Relaxed structures: Fm-3m KCl(100) on P4/nmm NaMgAs(001)

1 cell of KCl(100) on 1 of NaMgAs(001), with [01-1] along [100]; the film is strained by −1.1% and −1.1% in the plane and +0.5% along its normal. The learned potential PET-MAD placed the film on the substrate, for up to three pairs of terminations. DFT then relaxed up to 6 Å on each side of the interface, with the rest of the substrate held and the rest of the film rigid, and the same atoms of each slab alone.

The interface (6 As, 6 Cl, 6 K, 6 Mg and 6 Na atoms), relaxed in r2SCAN+rVV10:
30
Lattice="4.3654 0 0 0 4.3654 0 0 0 50.4" pbc="T T F"
Na 4.359 2.186 6.561
As 2.172 0.003 7.482
Mg 2.173 2.184 9.041
Mg 4.353 4.365 9.039
As 4.358 2.185 10.569
Na 2.183 0 11.584
Na 0 2.183 13.492
As 2.183 0 14.537
Mg 0 0 16.08
Mg 2.183 2.183 16.08
As 0 2.183 17.623
Na 2.183 0 18.668
Na 0 2.183 20.576
As 2.178 0.002 21.608
Mg 4.36 0.002 23.144
Mg 2.178 2.184 23.144
As 4.36 2.184 24.709
Na 2.185 4.362 25.631
K 4.353 2.186 28.173
Cl 2.17 0.003 28.3
Cl 4.33 2.174 31.34
K 2.147 4.356 31.365
K 4.319 2.18 34.47
Cl 2.136 4.362 34.47
Cl 4.319 2.18 37.606
K 2.136 4.362 37.606
Cl 2.14 0.001 40.737
K 4.325 2.184 40.736
K 2.135 0 43.838
Cl 4.317 2.183 43.862

The strained slab of Fm-3m KCl(100) alone (6 Cl and 6 K atoms), relaxed in r2SCAN+rVV10:
12
Lattice="4.3654 0 0 0 4.3654 0 0 0 28.8" pbc="T T F"
Cl 2.146 0.002 6.576
K 4.329 2.186 6.597
Cl 4.317 2.179 9.708
K 2.132 4.362 9.707
K 4.312 2.181 12.831
Cl 2.129 4.364 12.831
Cl 4.312 2.181 15.967
K 2.129 4.364 15.967
Cl 2.133 0.002 19.098
K 4.319 2.186 19.098
K 2.128 0.001 22.199
Cl 4.31 2.184 22.224
